Relaxed structures from a DFT study of these cases:
- a large monolayer island on the (111) surface of Al (Fm-3m); unreconstructed, the B step (close-packed, with a triangular microfacet) and the open step along [11-2]
- the A step (close-packed, with a square microfacet) on the (111) surface of Al (Fm-3m); unreconstructed, one layer high
- the B step (close-packed, with a triangular microfacet) on the (111) surface of Al (Fm-3m); unreconstructed, one layer high
- the open step along [11-2] on the (111) surface of Al (Fm-3m); unreconstructed, one layer high

They can include metastable forms, forms that only their symmetry keeps from distorting, and reference structures, such as a clean host or a free molecule. Many lattices were held, and may come from another functional.

A slab (21 Al atoms), relaxed in PBEsol:
21
Lattice="2.8407 0 0 0 6.9582 0 0 0 28.4" pbc="T T F"
Al 0 4.661 6.073
Al 1.42 6.939 6.841
Al 0 2.299 7.517
Al 1.42 4.629 8.508
Al 0 0.011 9.306
Al 1.42 2.324 10.064
Al 0 4.643 10.931
Al 1.42 0.023 11.747
Al 0 2.332 12.545
Al 1.42 4.643 13.385
Al 0 0 14.2
Al 1.42 2.315 15.015
Al 0 4.627 15.855
Al 1.42 6.935 16.653
Al 0 2.315 17.469
Al 1.42 4.634 18.336
Al 0 6.947 19.094
Al 1.42 2.329 19.892
Al 0 4.659 20.883
Al 1.42 0.02 21.559
Al 0 2.297 22.327

A slab (3 Al atoms), relaxed in PBEsol:
3
Lattice="2.8407 0 0 1.4203 2.4601 0 0 0 16.6" pbc="T T F"
Al 0 0 5.99
Al 1.42 0.82 8.3
Al 2.841 1.64 10.61

A slab (4 Al atoms), relaxed in PBEsol:
4
Lattice="2.8407 0 0 1.4203 2.4601 0 0 0 19" pbc="T T F"
Al 0 0 6.007
Al 1.42 0.82 8.349
Al 2.841 1.64 10.651
Al 0 0 12.993

A slab (5 Al atoms), relaxed in PBEsol:
5
Lattice="2.8407 0 0 1.4203 2.4601 0 0 0 21.3" pbc="T T F"
Al 0 0 5.971
Al 1.42 0.82 8.324
Al 2.841 1.64 10.65
Al 0 0 12.976
Al 1.42 0.82 15.329

A slab (6 Al atoms), relaxed in PBEsol:
6
Lattice="2.8407 0 0 1.4203 2.4601 0 0 0 23.6" pbc="T T F"
Al 0 0 5.984
Al 1.42 0.82 8.323
Al 2.841 1.64 10.637
Al 0 0 12.963
Al 1.42 0.82 15.277
Al 2.841 1.64 17.616

A slab (7 Al atoms), relaxed in PBEsol:
7
Lattice="2.8407 0 0 1.4203 2.4601 0 0 0 25.9" pbc="T T F"
Al 0 0 5.987
Al 1.42 0.82 8.322
Al 2.841 1.64 10.625
Al 0 0 12.95
Al 1.42 0.82 15.275
Al 2.841 1.64 17.578
Al 0 0 19.913

A slab (8 Al atoms), relaxed in PBEsol:
8
Lattice="2.8407 0 0 1.4203 2.4601 0 0 0 28.2" pbc="T T F"
Al 0 0 5.947
Al 1.42 0.82 8.293
Al 2.841 1.64 10.61
Al 0 0 12.936
Al 1.42 0.82 15.264
Al 2.841 1.64 17.59
Al 0 0 19.907
Al 1.42 0.82 22.253

A slab (9 Al atoms), relaxed in PBEsol:
9
Lattice="2.8407 0 0 1.4203 2.4601 0 0 0 30.6" pbc="T T F"
Al 0 0 6.011
Al 1.42 0.82 8.351
Al 2.841 1.64 10.663
Al 0 0 12.984
Al 1.42 0.82 15.3
Al 2.841 1.64 17.616
Al 0 0 19.937
Al 1.42 0.82 22.249
Al 2.841 1.64 24.589

A slab (10 Al atoms), relaxed in PBEsol:
10
Lattice="2.8407 0 0 1.4203 2.4601 0 0 0 32.9" pbc="T T F"
Al 0 0 6.033
Al 1.42 0.82 8.367
Al 2.841 1.64 10.671
Al 0 0 12.989
Al 1.42 0.82 15.299
Al 2.841 1.64 17.601
Al 0 0 19.911
Al 1.42 0.82 22.229
Al 2.841 1.64 24.533
Al 0 0 26.867

A slab (11 Al atoms), relaxed in PBEsol:
11
Lattice="2.8407 0 0 1.4203 2.4601 0 0 0 35.2" pbc="T T F"
Al 0 0 5.986
Al 1.42 0.82 8.331
Al 2.841 1.64 10.646
Al 0 0 12.968
Al 1.42 0.82 15.289
Al 2.841 1.64 17.6
Al 0 0 19.911
Al 1.42 0.82 22.232
Al 2.841 1.64 24.554
Al 0 0 26.869
Al 1.42 0.82 29.214

A slab (15 Al atoms), relaxed in PBEsol:
15
Lattice="2.8407 0 0 0 6.9582 0 0 0 23.5" pbc="T T F"
Al 1.42 4.679 6.069
Al 0 6.949 6.856
Al 1.42 2.314 7.525
Al 0 4.644 8.516
Al 1.42 0.003 9.316
Al 0 2.324 10.066
Al 1.42 4.634 10.952
Al 0 0 11.75
Al 1.42 2.324 12.548
Al 0 4.634 13.434
Al 1.42 6.955 14.184
Al 0 2.314 14.984
Al 1.42 4.645 15.975
Al 0 0.009 16.644
Al 1.42 2.279 17.431

A slab (28 Al atoms), relaxed in PBEsol:
28
Lattice="2.8407 0 0 1.4203 9.3137 0 0 0 28.5" pbc="T T F"
Al 2.13 5.128 6.046
Al 3.551 7.471 6.612
Al 0.71 0.508 7.188
Al 2.13 2.881 7.679
Al 3.551 5.304 8.477
Al 2.13 7.688 9.067
Al 2.13 0.76 9.655
Al 0.71 3.127 10.207
Al 2.13 5.526 10.9
Al 3.551 7.918 11.497
Al 0.71 0.995 12.097
Al 2.13 3.361 12.688
Al 3.551 5.745 13.352
Al 2.13 8.124 13.944
Al 2.13 1.19 14.556
Al 0.71 3.569 15.148
Al 2.13 5.953 15.812
Al 3.551 8.319 16.403
Al 0.71 1.396 17.003
Al 2.13 3.788 17.6
Al 3.551 6.186 18.293
Al 2.13 8.554 18.845
Al 2.13 1.626 19.433
Al 0.71 4.01 20.023
Al 2.13 6.433 20.821
Al 3.551 8.806 21.312
Al 0.71 1.843 21.888
Al 2.13 4.186 22.454

A slab (21 Al atoms), relaxed in PBEsol:
21
Lattice="2.8407 0 0 1.4203 9.3137 0 0 0 24.3" pbc="T T F"
Al 1.42 4.185 6.071
Al 2.841 6.522 6.675
Al 1.42 8.87 7.224
Al 1.42 1.932 7.702
Al 2.841 4.342 8.505
Al 1.42 6.726 9.128
Al 2.841 9.109 9.696
Al 2.841 2.156 10.241
Al 1.42 4.545 10.923
Al 2.841 6.942 11.573
Al 0 0 12.15
Al 1.42 2.372 12.727
Al 2.841 4.769 13.377
Al 1.42 7.158 14.059
Al 1.42 0.204 14.604
Al 2.841 2.588 15.172
Al 1.42 4.971 15.795
Al 2.841 7.382 16.598
Al 2.841 0.444 17.076
Al 1.42 2.792 17.625
Al 2.841 5.129 18.229

A slab (36 Al atoms), relaxed in PBEsol:
36
Lattice="2.8407 0 0 0 11.7123 0 0 0 29.1" pbc="T T F"
Al 2.13 4.725 6.083
Al 0.71 7.087 6.532
Al 2.13 9.468 6.978
Al 0.71 0.131 7.436
Al 2.13 2.536 7.818
Al 0.71 4.999 8.497
Al 2.13 7.407 8.978
Al 0.71 9.813 9.437
Al 2.13 0.505 9.887
Al 0.71 2.904 10.329
Al 2.13 5.327 10.904
Al 0.71 7.755 11.404
Al 2.13 10.177 11.869
Al 0.71 0.868 12.326
Al 2.13 3.269 12.805
Al 0.71 5.679 13.339
Al 2.13 8.103 13.838
Al 0.71 10.511 14.316
Al 2.13 1.201 14.784
Al 0.71 3.609 15.262
Al 2.13 6.033 15.761
Al 0.71 8.444 16.295
Al 2.13 10.845 16.774
Al 0.71 1.536 17.231
Al 2.13 3.958 17.696
Al 0.71 6.385 18.196
Al 2.13 8.809 18.771
Al 0.71 11.207 19.213
Al 2.13 1.899 19.663
Al 0.71 4.306 20.122
Al 2.13 6.714 20.603
Al 0.71 9.176 21.282
Al 2.13 11.582 21.664
Al 0.71 2.244 22.122
Al 2.13 4.625 22.568
Al 0.71 6.988 23.017

A slab (26 Al atoms), relaxed in PBEsol:
26
Lattice="2.8407 0 0 0 11.7123 0 0 0 24.2" pbc="T T F"
Al 0.71 5.076 6.055
Al 2.13 7.444 6.542
Al 0.71 9.82 6.981
Al 2.13 0.498 7.408
Al 0.71 2.891 7.782
Al 2.13 5.344 8.476
Al 0.71 7.759 8.98
Al 2.13 10.167 9.435
Al 0.71 0.855 9.864
Al 2.13 3.248 10.304
Al 0.71 5.674 10.881
Al 2.13 8.104 11.416
Al 0.71 10.51 11.883
Al 2.13 1.202 12.317
Al 0.71 3.608 12.784
Al 2.13 6.038 13.319
Al 0.71 8.464 13.896
Al 2.13 10.857 14.336
Al 0.71 1.545 14.765
Al 2.13 3.953 15.22
Al 0.71 6.368 15.724
Al 2.13 8.821 16.418
Al 0.71 11.215 16.792
Al 2.13 1.892 17.219
Al 0.71 4.268 17.658
Al 2.13 6.637 18.145

A slab (44 Al atoms), relaxed in PBEsol:
44
Lattice="2.8407 0 0 1.4203 14.1321 0 0 0 29.4" pbc="T T F"
Al 2.13 4.431 6.103
Al 0.71 6.819 6.463
Al 2.13 9.215 6.829
Al 3.551 11.609 7.207
Al 2.13 14.015 7.59
Al 2.13 2.299 7.893
Al 0.71 4.788 8.499
Al 2.13 7.217 8.892
Al 3.551 9.639 9.278
Al 2.13 12.055 9.653
Al 2.13 0.346 10.033
Al 0.71 2.758 10.398
Al 2.13 5.206 10.884
Al 3.551 7.64 11.291
Al 2.13 10.074 11.687
Al 3.551 12.501 12.064
Al 0.71 0.794 12.457
Al 2.13 3.204 12.852
Al 0.71 5.632 13.295
Al 2.13 8.068 13.693
Al 3.551 10.505 14.105
Al 2.13 12.925 14.498
Al 2.13 1.207 14.902
Al 0.71 3.627 15.295
Al 2.13 6.064 15.707
Al 3.551 8.5 16.105
Al 2.13 10.928 16.548
Al 3.551 13.338 16.943
Al 0.71 1.632 17.336
Al 2.13 4.058 17.713
Al 0.71 6.492 18.109
Al 2.13 8.927 18.516
Al 3.551 11.374 19.002
Al 2.13 13.786 19.367
Al 2.13 2.078 19.747
Al 0.71 4.493 20.122
Al 2.13 6.915 20.508
Al 3.551 9.344 20.901
Al 2.13 11.833 21.507
Al 2.13 0.117 21.81
Al 0.71 2.523 22.193
Al 2.13 4.918 22.571
Al 3.551 7.314 22.937
Al 2.13 9.701 23.297

A slab (32 Al atoms), relaxed in PBEsol:
32
Lattice="2.8407 0 0 1.4203 14.1321 0 0 0 24.5" pbc="T T F"
Al 0.71 4.863 6.032
Al 2.13 7.248 6.431
Al 3.551 9.647 6.808
Al 2.13 12.046 7.178
Al 2.13 0.318 7.561
Al 0.71 2.739 7.838
Al 2.13 5.22 8.442
Al 3.551 7.653 8.858
Al 2.13 10.08 9.258
Al 3.551 12.489 9.632
Al 0.71 0.773 10.008
Al 2.13 3.182 10.35
Al 0.71 5.626 10.838
Al 2.13 8.076 11.255
Al 3.551 10.511 11.686
Al 2.13 12.921 12.057
Al 2.13 1.211 12.443
Al 0.71 3.621 12.814
Al 2.13 6.056 13.245
Al 3.551 8.506 13.662
Al 2.13 10.95 14.15
Al 3.551 13.359 14.492
Al 0.71 1.643 14.868
Al 2.13 4.052 15.242
Al 0.71 6.479 15.642
Al 2.13 8.912 16.058
Al 3.551 11.393 16.662
Al 2.13 13.814 16.939
Al 2.13 2.086 17.322
Al 0.71 4.485 17.692
Al 2.13 6.884 18.069
Al 3.551 9.269 18.468

A slab (18 Al atoms), relaxed in PBEsol:
18
Lattice="2.8407 0 0 1.4203 6.1911 0 0 0 27.7" pbc="T T F"
Al 2.13 5.438 6.103
Al 2.13 1.487 6.943
Al 3.551 3.715 7.791
Al 2.13 6.013 8.811
Al 2.13 2.104 9.699
Al 3.551 4.385 10.591
Al 0.71 0.49 11.563
Al 2.13 2.778 12.465
Al 3.551 5.048 13.387
Al 0.71 1.143 14.313
Al 2.13 3.413 15.235
Al 3.551 5.701 16.137
Al 0.71 1.806 17.109
Al 2.13 4.087 18.001
Al 2.13 0.178 18.889
Al 0.71 2.476 19.909
Al 2.13 4.704 20.757
Al 2.13 0.753 21.597

A slab (13 Al atoms), relaxed in PBEsol:
13
Lattice="2.8407 0 0 1.4203 6.1911 0 0 0 23.1" pbc="T T F"
Al 1.42 4.991 6.029
Al 1.42 1.023 6.942
Al 2.841 3.268 7.761
Al 1.42 5.536 8.782
Al 1.42 1.637 9.693
Al 2.841 3.882 10.589
Al 0 0 11.55
Al 1.42 2.309 12.511
Al 2.841 4.554 13.407
Al 2.841 0.655 14.318
Al 1.42 2.923 15.339
Al 2.841 5.168 16.158
Al 2.841 1.2 17.071

A slab (26 Al atoms), relaxed in PBEsol:
26
Lattice="2.8407 0 0 0 8.522 0 0 0 28.7" pbc="T T F"
Al 2.13 4.591 6.061
Al 0.71 6.917 6.669
Al 2.13 0.708 7.283
Al 0.71 3.024 7.911
Al 2.13 5.427 8.698
Al 0.71 7.796 9.335
Al 2.13 1.643 9.974
Al 0.71 3.997 10.648
Al 2.13 6.39 11.349
Al 0.71 0.239 12.001
Al 2.13 2.608 12.672
Al 0.71 4.972 13.347
Al 2.13 7.338 14.021
Al 0.71 1.184 14.679
Al 2.13 3.549 15.353
Al 0.71 5.914 16.028
Al 2.13 8.283 16.699
Al 0.71 2.132 17.351
Al 2.13 4.525 18.052
Al 0.71 6.879 18.726
Al 2.13 0.726 19.365
Al 0.71 3.095 20.002
Al 2.13 5.498 20.789
Al 0.71 7.814 21.417
Al 2.13 1.605 22.031
Al 0.71 3.931 22.639

A slab (19 Al atoms), relaxed in PBEsol:
19
Lattice="2.8407 0 0 0 8.522 0 0 0 24.1" pbc="T T F"
Al 1.42 4.398 6.085
Al 0 6.707 6.717
Al 1.42 0.49 7.318
Al 0 2.816 7.932
Al 1.42 5.211 8.727
Al 0 7.586 9.391
Al 1.42 1.431 10.013
Al 0 3.783 10.676
Al 1.42 6.142 11.407
Al 0 0 12.05
Al 1.42 2.38 12.693
Al 0 4.739 13.424
Al 1.42 7.091 14.087
Al 0 0.936 14.709
Al 1.42 3.311 15.373
Al 0 5.706 16.168
Al 1.42 8.032 16.782
Al 0 1.815 17.383
Al 1.42 4.124 18.015

A slab (34 Al atoms), relaxed in PBEsol:
34
Lattice="2.8407 0 0 1.4203 10.9098 0 0 0 29.3" pbc="T T F"
Al 2.13 4.106 6.087
Al 3.551 6.462 6.54
Al 2.13 8.804 7.027
Al 2.13 0.246 7.528
Al 0.71 2.611 8.006
Al 2.13 5.072 8.659
Al 3.551 7.476 9.16
Al 2.13 9.878 9.659
Al 2.13 1.377 10.169
Al 0.71 3.763 10.697
Al 2.13 6.182 11.265
Al 3.551 8.6 11.765
Al 0.71 0.096 12.278
Al 2.13 2.496 12.806
Al 0.71 4.89 13.347
Al 2.13 7.302 13.861
Al 3.551 9.711 14.387
Al 0.71 1.199 14.913
Al 2.13 3.607 15.439
Al 3.551 6.02 15.953
Al 2.13 8.413 16.494
Al 3.551 10.814 17.022
Al 0.71 2.31 17.535
Al 2.13 4.728 18.035
Al 3.551 7.146 18.603
Al 2.13 9.533 19.131
Al 2.13 1.032 19.641
Al 0.71 3.433 20.14
Al 2.13 5.838 20.641
Al 3.551 8.299 21.294
Al 2.13 10.664 21.772
Al 2.13 2.106 22.273
Al 0.71 4.448 22.76
Al 2.13 6.804 23.213

A slab (24 Al atoms), relaxed in PBEsol:
24
Lattice="2.8407 0 0 1.4203 10.9098 0 0 0 24" pbc="T T F"
Al 2.13 5.221 6.031
Al 3.551 7.571 6.516
Al 2.13 9.914 7.005
Al 2.13 1.357 7.486
Al 0.71 3.725 7.947
Al 2.13 6.18 8.612
Al 3.551 8.589 9.135
Al 0.71 0.086 9.636
Al 2.13 2.502 10.124
Al 0.71 4.888 10.653
Al 2.13 7.283 11.243
Al 3.551 9.699 11.753
Al 0.71 1.211 12.247
Al 2.13 3.627 12.757
Al 3.551 6.022 13.347
Al 2.13 8.408 13.876
Al 3.551 10.824 14.364
Al 0.71 2.32 14.865
Al 2.13 4.73 15.388
Al 3.551 7.185 16.053
Al 2.13 9.553 16.514
Al 2.13 0.996 16.995
Al 0.71 3.338 17.484
Al 2.13 5.688 17.969

A slab (49 Al atoms), relaxed in PBEsol:
49
Lattice="2.8407 0 0 1.4203 15.7522 0 0 0 29.4" pbc="T T F"
Al 2.841 4.767 6.06
Al 1.42 7.156 6.374
Al 2.841 9.535 6.688
Al 1.42 11.919 7.054
Al 2.841 14.314 7.43
Al 2.841 0.958 7.769
Al 1.42 3.368 8.063
Al 2.841 5.882 8.565
Al 1.42 8.322 8.906
Al 2.841 10.745 9.256
Al 1.42 13.176 9.627
Al 2.841 15.607 9.984
Al 2.841 2.292 10.311
Al 1.42 4.702 10.677
Al 2.841 7.163 11.081
Al 1.42 9.597 11.438
Al 2.841 12.031 11.798
Al 1.42 14.469 12.158
Al 1.42 1.148 12.504
Al 2.841 3.578 12.865
Al 1.42 6.005 13.242
Al 2.841 8.442 13.615
Al 1.42 10.879 13.971
Al 2.841 13.312 14.343
Al 0 0 14.7
Al 1.42 2.44 15.057
Al 2.841 4.873 15.429
Al 1.42 7.31 15.785
Al 2.841 9.747 16.158
Al 1.42 12.174 16.535
Al 2.841 14.605 16.896
Al 2.841 1.284 17.242
Al 1.42 3.721 17.602
Al 2.841 6.155 17.962
Al 1.42 8.589 18.319
Al 2.841 11.05 18.723
Al 1.42 13.46 19.089
Al 1.42 0.145 19.416
Al 2.841 2.577 19.773
Al 1.42 5.008 20.144
Al 2.841 7.431 20.494
Al 1.42 9.87 20.835
Al 2.841 12.384 21.337
Al 1.42 14.795 21.631
Al 1.42 1.438 21.97
Al 2.841 3.833 22.346
Al 1.42 6.217 22.712
Al 2.841 8.596 23.026
Al 1.42 10.985 23.34

A slab (35 Al atoms), relaxed in PBEsol:
35
Lattice="2.8407 0 0 1.4203 15.7522 0 0 0 24.3" pbc="T T F"
Al 2.841 6.048 6.039
Al 1.42 8.435 6.385
Al 2.841 10.816 6.706
Al 1.42 13.206 7.055
Al 2.841 15.601 7.393
Al 2.841 2.234 7.73
Al 1.42 4.643 8.031
Al 2.841 7.164 8.554
Al 1.42 9.617 8.909
Al 2.841 12.036 9.261
Al 1.42 14.469 9.615
Al 1.42 1.143 9.953
Al 2.841 3.577 10.286
Al 1.42 5.989 10.652
Al 2.841 8.464 11.081
Al 1.42 10.9 11.453
Al 2.841 13.326 11.811
Al 0 0 12.15
Al 1.42 2.426 12.489
Al 2.841 4.853 12.847
Al 1.42 7.288 13.219
Al 2.841 9.763 13.648
Al 1.42 12.175 14.014
Al 2.841 14.61 14.347
Al 2.841 1.284 14.685
Al 1.42 3.716 15.039
Al 2.841 6.136 15.391
Al 1.42 8.588 15.746
Al 2.841 11.109 16.269
Al 1.42 13.518 16.57
Al 1.42 0.151 16.907
Al 2.841 2.546 17.245
Al 1.42 4.937 17.594
Al 2.841 7.317 17.915
Al 1.42 9.704 18.261

A slab (31 Al atoms), relaxed in PBEsol:
31
Lattice="4.9202 0 0 -1.6401 6.1365 0 0 0 28.1" pbc="T T F"
Al 0.783 4.893 6.132
Al 3.245 6.097 6.568
Al 2.44 1.328 7.107
Al -0.015 2.611 7.475
Al 2.481 3.913 8.118
Al 0.013 5.254 8.738
Al 4.129 0.449 9.248
Al 1.655 1.76 9.767
Al -0.784 3.056 10.267
Al 1.68 4.398 10.814
Al -0.795 5.71 11.381
Al 3.293 0.894 11.922
Al 0.833 2.206 12.442
Al 3.292 3.52 12.967
Al 0.829 4.823 13.513
Al 0 0 14.05
Al 2.451 1.313 14.587
Al -0.011 2.617 15.133
Al 2.447 3.93 15.658
Al -0.013 5.242 16.178
Al 4.075 0.426 16.719
Al 1.6 1.738 17.286
Al 4.064 3.08 17.833
Al 1.626 4.376 18.333
Al -0.849 5.687 18.852
Al 3.267 0.882 19.362
Al 0.799 2.223 19.982
Al 3.295 3.525 20.625
Al 0.841 4.808 20.993
Al 0.035 0.04 21.532
Al 2.497 1.243 21.968

A slab (22 Al atoms), relaxed in PBEsol:
22
Lattice="4.9202 0 0 -1.6401 6.1365 0 0 0 23.3" pbc="T T F"
Al 3.645 4.688 6.105
Al 1.203 5.894 6.543
Al 0.397 1.116 7.102
Al 2.858 2.407 7.485
Al 0.426 3.7 8.111
Al 2.882 5.037 8.731
Al 2.065 0.222 9.242
Al 4.504 1.542 9.767
Al 2.065 2.83 10.283
Al -0.385 4.151 10.823
Al 2.054 5.472 11.384
Al 1.226 0.665 11.916
Al 3.666 1.985 12.477
Al 1.215 3.307 13.017
Al -1.224 4.595 13.533
Al 1.215 5.914 14.058
Al 0.398 1.1 14.569
Al 2.854 2.437 15.189
Al 0.422 3.73 15.815
Al 2.883 5.02 16.198
Al 2.077 0.242 16.757
Al -0.365 1.448 17.195

A slab (47 Al atoms), relaxed in PBEsol:
47
Lattice="4.9202 0 0 -1.6401 8.832 0 0 0 29.2" pbc="T T F"
Al 0.781 3.933 6.134
Al 3.251 5.178 6.418
Al 0.806 6.591 6.802
Al 3.272 7.884 7.127
Al 2.455 0.437 7.473
Al -0.003 1.796 7.723
Al 2.484 3.147 8.207
Al 0.007 4.564 8.684
Al 2.479 5.928 9.036
Al 0.014 7.305 9.402
Al 2.476 8.668 9.737
Al 1.635 1.215 10.085
Al 4.115 2.563 10.458
Al 1.664 3.952 10.853
Al -0.804 5.33 11.263
Al 1.662 6.708 11.624
Al -0.808 8.074 11.992
Al 3.279 0.614 12.347
Al 0.826 1.989 12.715
Al 3.286 3.351 13.092
Al 0.827 4.721 13.478
Al 3.289 6.095 13.865
Al 0.825 7.459 14.229
Al 0 0 14.6
Al 2.456 1.373 14.971
Al -0.008 2.737 15.335
Al 2.453 4.111 15.722
Al -0.006 5.481 16.108
Al 2.454 6.843 16.485
Al 0.001 8.218 16.853
Al 4.088 0.758 17.208
Al 1.618 2.124 17.576
Al 4.084 3.502 17.937
Al 1.616 4.88 18.347
Al -0.835 6.269 18.742
Al 1.645 7.617 19.115
Al 0.805 0.164 19.463
Al 3.266 1.527 19.798
Al 0.801 2.904 20.164
Al 3.273 4.268 20.516
Al 0.796 5.685 20.993
Al 3.283 7.036 21.477
Al 0.825 8.395 21.727
Al 0.009 0.948 22.073
Al 2.474 2.241 22.398
Al 0.029 3.654 22.782
Al 2.499 4.899 23.066

A slab (34 Al atoms), relaxed in PBEsol:
34
Lattice="4.9202 0 0 -1.6401 8.832 0 0 0 24.3" pbc="T T F"
Al 3.642 4.02 6.091
Al 1.198 5.262 6.399
Al 3.675 6.668 6.798
Al 1.226 7.975 7.117
Al 0.413 0.52 7.444
Al 2.873 1.882 7.685
Al 0.429 3.231 8.167
Al 2.871 4.647 8.653
Al 0.425 6.005 9.023
Al 2.884 7.388 9.394
Al 0.419 8.75 9.712
Al 4.499 1.298 10.057
Al 2.051 2.648 10.424
Al -0.404 4.031 10.829
Al 2.053 5.405 11.251
Al -0.399 6.779 11.62
Al 2.055 8.153 11.979
Al 1.226 0.679 12.321
Al 3.679 2.053 12.68
Al 1.227 3.426 13.049
Al 3.684 4.801 13.471
Al 1.229 6.184 13.876
Al -1.219 7.534 14.243
Al 2.861 0.082 14.588
Al 0.396 1.444 14.906
Al 2.855 2.827 15.277
Al 0.409 4.185 15.647
Al 2.851 5.601 16.133
Al 0.407 6.95 16.615
Al 2.867 8.312 16.856
Al 2.054 0.857 17.183
Al -0.395 2.164 17.502
Al 2.082 3.57 17.901
Al -0.362 4.812 18.209

A slab (62 Al atoms), relaxed in PBEsol:
62
Lattice="4.9202 0 0 -1.6401 11.5969 0 0 0 29.3" pbc="T T F"
Al 1.998 4.091 6.086
Al -0.449 5.369 6.302
Al 2.028 6.803 6.579
Al -0.421 8.121 6.827
Al 2.051 9.519 7.09
Al -0.405 10.873 7.359
Al 3.694 0.657 7.631
Al 1.231 2.047 7.797
Al 3.713 3.418 8.194
Al 1.234 4.877 8.587
Al 3.708 6.268 8.856
Al 1.249 7.666 9.137
Al -1.208 9.041 9.395
Al 1.242 10.438 9.671
Al 0.419 0.228 9.933
Al 2.863 1.618 10.2
Al 0.421 2.988 10.487
Al 2.896 4.395 10.792
Al 0.423 5.797 11.116
Al 2.888 7.197 11.4
Al 0.422 8.589 11.678
Al 2.881 9.986 11.94
Al 0.414 11.374 12.222
Al 4.512 1.164 12.495
Al 2.056 2.556 12.776
Al -0.399 3.938 13.067
Al 2.062 5.328 13.366
Al -0.401 6.727 13.661
Al 2.055 8.121 13.95
Al -0.407 9.511 14.234
Al 2.051 10.903 14.511
Al 1.229 0.694 14.789
Al 3.687 2.086 15.066
Al 1.225 3.476 15.35
Al 3.681 4.87 15.639
Al 1.218 6.269 15.934
Al 3.679 7.659 16.233
Al 1.224 9.041 16.524
Al -1.232 10.433 16.805
Al 2.866 0.223 17.078
Al 0.399 1.611 17.36
Al 2.859 3.008 17.622
Al 0.392 4.4 17.9
Al 2.857 5.8 18.184
Al 0.384 7.202 18.508
Al 2.859 8.609 18.813
Al 0.417 9.979 19.1
Al 2.862 11.369 19.367
Al 2.038 1.159 19.629
Al 4.488 2.556 19.905
Al 2.031 3.931 20.163
Al -0.428 5.329 20.444
Al 2.046 6.72 20.713
Al -0.433 8.179 21.106
Al 2.049 9.55 21.503
Al -0.414 10.94 21.669
Al 3.685 0.724 21.941
Al 1.23 2.077 22.21
Al 3.701 3.476 22.473
Al 1.252 4.794 22.721
Al 3.729 6.228 22.998
Al 1.282 7.506 23.214

A slab (45 Al atoms), relaxed in PBEsol:
45
Lattice="4.9202 0 0 -1.6401 11.5969 0 0 0 24.5" pbc="T T F"
Al -0.048 4.332 6.099
Al 2.427 5.589 6.318
Al -0.018 7.026 6.617
Al 2.454 8.347 6.852
Al -0.001 9.743 7.116
Al 2.465 11.102 7.38
Al 1.645 0.886 7.645
Al 4.105 2.276 7.796
Al 1.662 3.653 8.197
Al 4.097 5.112 8.602
Al 1.648 6.498 8.879
Al -0.814 7.896 9.168
Al 1.654 9.264 9.419
Al -0.816 10.665 9.697
Al 3.281 0.46 9.954
Al 0.799 1.848 10.205
Al 3.284 3.219 10.494
Al 0.827 4.629 10.799
Al 3.277 6.037 11.136
Al 0.818 7.437 11.434
Al 3.281 8.824 11.717
Al 0.829 10.211 11.977
Al 0 0 12.25
Al 2.451 1.386 12.523
Al 0 2.773 12.783
Al 2.462 4.16 13.066
Al 0.003 5.56 13.364
Al 2.453 6.968 13.701
Al -0.004 8.378 14.006
Al 2.481 9.749 14.295
Al 0 11.137 14.546
Al 4.096 0.931 14.803
Al 1.626 2.333 15.081
Al 4.094 3.701 15.332
Al 1.632 5.099 15.621
Al -0.817 6.485 15.898
Al 1.618 7.944 16.303
Al -0.825 9.321 16.704
Al 1.635 10.711 16.855
Al 0.815 0.495 17.12
Al 3.281 1.854 17.384
Al 0.826 3.25 17.648
Al 3.298 4.571 17.883
Al 0.853 6.008 18.182
Al 3.328 7.265 18.401

A slab (78 Al atoms), relaxed in PBEsol:
78
Lattice="4.9202 0 0 -1.6401 14.3914 0 0 0 29.6" pbc="T T F"
Al 1.991 3.764 6.088
Al -0.451 5.047 6.256
Al 2.029 6.493 6.472
Al -0.422 7.817 6.664
Al 2.048 9.225 6.867
Al -0.411 10.595 7.091
Al 2.049 11.981 7.321
Al -0.41 13.367 7.545
Al 3.689 0.362 7.757
Al 1.231 1.766 7.861
Al 3.713 3.158 8.213
Al 1.231 4.634 8.56
Al 3.702 6.036 8.77
Al 1.243 7.441 8.99
Al 3.706 8.822 9.192
Al 1.237 10.227 9.416
Al -1.226 11.619 9.639
Al 1.228 13.025 9.869
Al 0.409 0.037 10.076
Al 2.859 1.433 10.284
Al 0.42 2.816 10.521
Al 2.892 4.234 10.772
Al 0.421 5.654 11.04
Al 2.884 7.061 11.266
Al 0.415 8.459 11.49
Al 2.873 9.863 11.706
Al 0.411 11.266 11.934
Al 2.872 12.67 12.149
Al 0.413 14.07 12.381
Al 4.515 1.071 12.602
Al 2.06 2.469 12.831
Al -0.396 3.865 13.066
Al 2.061 5.272 13.308
Al -0.402 6.682 13.547
Al 2.052 8.081 13.771
Al -0.408 9.489 13.999
Al 2.049 10.888 14.23
Al -0.412 12.289 14.458
Al 2.052 13.691 14.681
Al 1.228 0.7 14.919
Al 3.692 2.102 15.142
Al 1.231 3.504 15.37
Al 3.688 4.902 15.601
Al 1.228 6.31 15.829
Al 3.682 7.709 16.053
Al 1.219 9.119 16.292
Al 3.676 10.526 16.534
Al 1.22 11.923 16.769
Al -1.235 13.321 16.998
Al 2.867 0.321 17.219
Al 0.408 1.721 17.451
Al 2.869 3.126 17.666
Al 0.407 4.528 17.894
Al 2.865 5.932 18.11
Al 0.396 7.33 18.334
Al 2.859 8.738 18.56
Al 0.388 10.157 18.828
Al 2.861 11.575 19.079
Al 0.421 12.959 19.316
Al 2.871 14.355 19.524
Al 2.052 1.366 19.731
Al 4.506 2.772 19.961
Al 2.043 4.164 20.184
Al -0.426 5.57 20.408
Al 2.037 6.95 20.61
Al -0.421 8.356 20.83
Al 2.049 9.758 21.04
Al -0.432 11.233 21.387
Al 2.049 12.625 21.739
Al -0.409 14.029 21.843
Al 3.69 1.024 22.055
Al 1.231 2.41 22.279
Al 3.691 3.797 22.509
Al 1.233 5.166 22.733
Al 3.702 6.574 22.936
Al 1.252 7.899 23.128
Al 3.731 9.344 23.344
Al 1.289 10.628 23.512
